Relaxed structures from a DFT study of CF4 adsorbed on bare Mo(110)

They can include metastable forms and reference structures, such as a clean host or a free molecule. Learned potentials proposed many of the starting structures, and made any amorphous part.

A slab (CF4Mo64), relaxed in r2SCAN+rVV10 with the first 32 atoms held:
69
Lattice="10.8912 0 0 -3.6304 10.2683 0 0 0 24" pbc="T T F"
Mo 0.908 1.284 5
Mo 3.63 1.284 5
Mo 6.353 1.284 5
Mo 9.076 1.284 5
Mo 0 3.851 5
Mo 2.723 3.851 5
Mo 5.446 3.851 5
Mo 8.168 3.851 5
Mo -0.908 6.418 5
Mo 1.815 6.418 5
Mo 4.538 6.418 5
Mo 7.261 6.418 5
Mo -1.815 8.985 5
Mo 0.908 8.985 5
Mo 3.63 8.985 5
Mo 6.353 8.985 5
Mo 0 0 7.223
Mo 2.723 0 7.223
Mo 5.446 0 7.223
Mo 8.168 0 7.223
Mo -0.908 2.567 7.223
Mo 1.815 2.567 7.223
Mo 4.538 2.567 7.223
Mo 7.261 2.567 7.223
Mo -1.815 5.134 7.223
Mo 0.908 5.134 7.223
Mo 3.63 5.134 7.223
Mo 6.353 5.134 7.223
Mo -2.723 7.701 7.223
Mo 0 7.701 7.223
Mo 2.723 7.701 7.223
Mo 5.446 7.701 7.223
Mo 0.908 1.285 9.456
Mo 3.631 1.284 9.455
Mo 6.354 1.283 9.454
Mo 9.076 1.283 9.454
Mo 5.445 3.85 9.455
Mo -0.001 3.851 9.454
Mo 2.723 3.85 9.455
Mo 8.169 3.85 9.454
Mo -0.908 6.418 9.454
Mo 1.815 6.418 9.454
Mo 4.537 6.417 9.456
Mo 7.26 6.417 9.456
Mo -1.815 8.986 9.455
Mo 0.908 8.985 9.454
Mo 3.631 8.984 9.454
Mo 6.353 8.985 9.456
Mo -0.001 -0.001 11.588
Mo 8.169 0 11.587
Mo 1.812 2.566 11.586
Mo 4.541 2.565 11.587
Mo 7.263 2.567 11.585
Mo 9.981 2.567 11.585
Mo -1.815 5.134 11.587
Mo 0.905 5.136 11.582
Mo 3.63 5.137 11.586
Mo 6.356 5.135 11.585
Mo -2.723 7.701 11.588
Mo 0 7.701 11.587
Mo 2.722 7.703 11.586
Mo 5.446 7.702 11.588
Mo -0.908 10.265 11.585
Mo 1.816 10.266 11.585
F 4.318 2.716 14.924
F 2.166 2.927 15.024
F 3.427 4.687 15.018
C 3.322 3.432 15.43
F 3.381 3.395 16.749

A slab (CF4Mo64), relaxed in r2SCAN+rVV10 with the first 32 atoms held:
69
Lattice="10.8912 0 0 -3.6304 10.2683 0 0 0 24" pbc="T T F"
Mo 0.908 1.284 5
Mo 3.63 1.284 5
Mo 6.353 1.284 5
Mo 9.076 1.284 5
Mo 0 3.851 5
Mo 2.723 3.851 5
Mo 5.446 3.851 5
Mo 8.168 3.851 5
Mo -0.908 6.418 5
Mo 1.815 6.418 5
Mo 4.538 6.418 5
Mo 7.261 6.418 5
Mo -1.815 8.985 5
Mo 0.908 8.985 5
Mo 3.63 8.985 5
Mo 6.353 8.985 5
Mo 0 0 7.223
Mo 2.723 0 7.223
Mo 5.446 0 7.223
Mo 8.168 0 7.223
Mo -0.908 2.567 7.223
Mo 1.815 2.567 7.223
Mo 4.538 2.567 7.223
Mo 7.261 2.567 7.223
Mo -1.815 5.134 7.223
Mo 0.908 5.134 7.223
Mo 3.63 5.134 7.223
Mo 6.353 5.134 7.223
Mo -2.723 7.701 7.223
Mo 0 7.701 7.223
Mo 2.723 7.701 7.223
Mo 5.446 7.701 7.223
Mo 0.908 1.284 9.455
Mo 3.631 1.283 9.454
Mo 6.354 1.283 9.454
Mo 9.076 1.283 9.456
Mo 0 3.852 9.456
Mo 2.724 3.851 9.455
Mo 5.446 3.85 9.453
Mo 8.169 3.85 9.454
Mo -0.908 6.418 9.454
Mo 1.815 6.418 9.455
Mo 4.538 6.417 9.455
Mo 7.261 6.418 9.454
Mo -1.816 8.985 9.454
Mo 0.907 8.985 9.454
Mo 3.629 8.984 9.456
Mo 6.352 8.984 9.456
Mo 0 0 11.588
Mo 2.723 0 11.587
Mo 5.445 0.002 11.586
Mo 8.169 0.001 11.588
Mo 1.815 2.564 11.585
Mo 4.539 2.564 11.584
Mo 7.261 2.567 11.587
Mo 9.983 2.566 11.588
Mo 0.904 5.133 11.586
Mo 3.634 5.132 11.587
Mo 6.356 5.134 11.584
Mo 9.074 5.134 11.586
Mo -2.723 7.701 11.587
Mo -0.003 7.703 11.582
Mo 2.722 7.704 11.586
Mo 5.448 7.702 11.585
F 3.424 5.268 14.906
F 1.269 5.453 15.022
F 2.511 7.227 15.04
C 2.422 5.964 15.431
F 2.489 5.904 16.749

A slab (CF4Mo64), relaxed in r2SCAN+rVV10 with the first 32 atoms held:
69
Lattice="10.8912 0 0 -3.6304 10.2683 0 0 0 24" pbc="T T F"
Mo 0.908 1.284 5
Mo 3.63 1.284 5
Mo 6.353 1.284 5
Mo 9.076 1.284 5
Mo 0 3.851 5
Mo 2.723 3.851 5
Mo 5.446 3.851 5
Mo 8.168 3.851 5
Mo -0.908 6.418 5
Mo 1.815 6.418 5
Mo 4.538 6.418 5
Mo 7.261 6.418 5
Mo -1.815 8.985 5
Mo 0.908 8.985 5
Mo 3.63 8.985 5
Mo 6.353 8.985 5
Mo 0 0 7.223
Mo 2.723 0 7.223
Mo 5.446 0 7.223
Mo 8.168 0 7.223
Mo -0.908 2.567 7.223
Mo 1.815 2.567 7.223
Mo 4.538 2.567 7.223
Mo 7.261 2.567 7.223
Mo -1.815 5.134 7.223
Mo 0.908 5.134 7.223
Mo 3.63 5.134 7.223
Mo 6.353 5.134 7.223
Mo -2.723 7.701 7.223
Mo 0 7.701 7.223
Mo 2.723 7.701 7.223
Mo 5.446 7.701 7.223
Mo 0.908 1.285 9.456
Mo 3.631 1.284 9.455
Mo 6.354 1.283 9.453
Mo 9.076 1.283 9.454
Mo 5.445 3.85 9.455
Mo -0.001 3.851 9.454
Mo 2.723 3.85 9.455
Mo 8.169 3.85 9.454
Mo -0.908 6.418 9.454
Mo 1.815 6.418 9.454
Mo 4.537 6.417 9.456
Mo 7.26 6.417 9.456
Mo -1.815 8.986 9.456
Mo 0.908 8.984 9.454
Mo 3.631 8.984 9.454
Mo 6.353 8.985 9.456
Mo -0.001 -0.001 11.588
Mo 8.169 0 11.587
Mo 1.812 2.566 11.586
Mo 4.541 2.565 11.587
Mo 7.264 2.567 11.584
Mo 9.982 2.567 11.586
Mo -1.815 5.134 11.587
Mo 0.905 5.136 11.582
Mo 3.63 5.137 11.586
Mo 6.356 5.135 11.585
Mo -2.723 7.701 11.588
Mo 0 7.701 11.587
Mo 2.722 7.703 11.586
Mo 5.446 7.702 11.588
Mo -0.908 10.265 11.585
Mo 1.816 10.265 11.584
F 4.358 2.696 14.904
F 2.205 2.891 15.032
F 3.454 4.66 15.03
C 3.362 3.4 15.43
F 3.438 3.348 16.747

A slab (CF4Mo64), relaxed in rev-vdW-DF2 with the first 32 atoms held:
69
Lattice="10.9054 0 0 -3.6351 10.2817 0 0 0 24.0312" pbc="T T F"
Mo 0.909 1.286 5.006
Mo 3.635 1.286 5.006
Mo 6.361 1.286 5.006
Mo 9.088 1.286 5.006
Mo 0 3.856 5.006
Mo 2.727 3.856 5.006
Mo 5.453 3.856 5.006
Mo 8.179 3.856 5.006
Mo -0.909 6.426 5.006
Mo 1.817 6.426 5.006
Mo 4.544 6.426 5.006
Mo 7.27 6.426 5.006
Mo -1.817 8.997 5.006
Mo 0.909 8.997 5.006
Mo 3.635 8.997 5.006
Mo 6.361 8.997 5.006
Mo 0 0 7.232
Mo 2.727 0 7.232
Mo 5.453 0 7.232
Mo 8.179 0 7.232
Mo -0.909 2.57 7.232
Mo 1.817 2.57 7.232
Mo 4.544 2.57 7.232
Mo 7.27 2.57 7.232
Mo -1.817 5.141 7.232
Mo 0.909 5.141 7.232
Mo 3.635 5.141 7.232
Mo 6.361 5.141 7.232
Mo -2.727 7.711 7.232
Mo 0 7.711 7.232
Mo 2.727 7.711 7.232
Mo 5.453 7.711 7.232
Mo 0.909 1.286 9.466
Mo 3.636 1.285 9.465
Mo 6.362 1.285 9.464
Mo 9.088 1.285 9.465
Mo -0.001 3.856 9.464
Mo 2.726 3.856 9.465
Mo 5.453 3.855 9.465
Mo 8.179 3.856 9.465
Mo -0.909 6.426 9.464
Mo 1.817 6.426 9.464
Mo 4.543 6.426 9.466
Mo 7.27 6.426 9.466
Mo -1.817 8.997 9.465
Mo 0.909 8.996 9.465
Mo 3.635 8.996 9.465
Mo 6.362 8.996 9.465
Mo 0 0 11.6
Mo 8.179 0 11.599
Mo -0.91 2.57 11.599
Mo 1.816 2.57 11.598
Mo 4.545 2.569 11.597
Mo 7.271 2.571 11.598
Mo -1.818 5.141 11.6
Mo 0.908 5.141 11.597
Mo 3.635 5.142 11.598
Mo 6.362 5.141 11.599
Mo -2.727 7.711 11.599
Mo 0 7.711 11.6
Mo 2.726 7.712 11.599
Mo 5.453 7.711 11.6
Mo -0.909 10.28 11.599
Mo 1.818 10.28 11.598
F 4.324 2.723 15.211
F 2.153 2.933 15.286
F 3.422 4.709 15.281
C 3.314 3.446 15.705
F 3.358 3.419 17.037

A slab (CF4Mo64), relaxed in vdW-DF2 with the first 32 atoms held:
69
Lattice="11.1831 0 0 -3.7277 10.5435 0 0 0 24.6432" pbc="T T F"
Mo 0.932 1.318 5.134
Mo 3.727 1.318 5.134
Mo 6.523 1.318 5.134
Mo 9.319 1.318 5.134
Mo 0 3.954 5.134
Mo 2.796 3.954 5.134
Mo 5.592 3.954 5.134
Mo 8.387 3.954 5.134
Mo -0.932 6.59 5.134
Mo 1.864 6.59 5.134
Mo 4.66 6.59 5.134
Mo 7.456 6.59 5.134
Mo -1.864 9.226 5.134
Mo 0.932 9.226 5.134
Mo 3.727 9.226 5.134
Mo 6.523 9.226 5.134
Mo 0 0 7.417
Mo 2.796 0 7.417
Mo 5.592 0 7.417
Mo 8.387 0 7.417
Mo -0.932 2.636 7.417
Mo 1.864 2.636 7.417
Mo 4.66 2.636 7.417
Mo 7.456 2.636 7.417
Mo -1.864 5.272 7.417
Mo 0.932 5.272 7.417
Mo 3.727 5.272 7.417
Mo 6.523 5.272 7.417
Mo -2.796 7.907 7.417
Mo 0 7.907 7.417
Mo 2.796 7.907 7.417
Mo 5.592 7.907 7.417
Mo 0.932 1.319 9.711
Mo 3.728 1.318 9.71
Mo 6.524 1.317 9.709
Mo 9.319 1.318 9.71
Mo 0 3.954 9.71
Mo 2.796 3.954 9.71
Mo 5.592 3.953 9.71
Mo 8.387 3.954 9.71
Mo -0.932 6.59 9.71
Mo 1.863 6.59 9.71
Mo 4.659 6.589 9.711
Mo 7.455 6.589 9.71
Mo -1.864 9.226 9.71
Mo 0.932 9.225 9.71
Mo 3.728 9.225 9.71
Mo 6.523 9.226 9.71
Mo 0 0 11.898
Mo 8.388 0 11.897
Mo -0.933 2.636 11.897
Mo 1.862 2.635 11.896
Mo 4.661 2.634 11.894
Mo 7.457 2.636 11.896
Mo -1.864 5.272 11.897
Mo 0.931 5.273 11.895
Mo 3.728 5.274 11.895
Mo 6.525 5.272 11.896
Mo -2.796 7.908 11.897
Mo 0 7.908 11.897
Mo 2.795 7.909 11.897
Mo 5.592 7.908 11.898
Mo -0.932 10.542 11.896
Mo 1.864 10.542 11.896
F 4.445 2.851 15.585
F 3.507 4.849 15.625
F 2.247 3.037 15.658
C 3.414 3.577 16.073
F 3.459 3.571 17.421
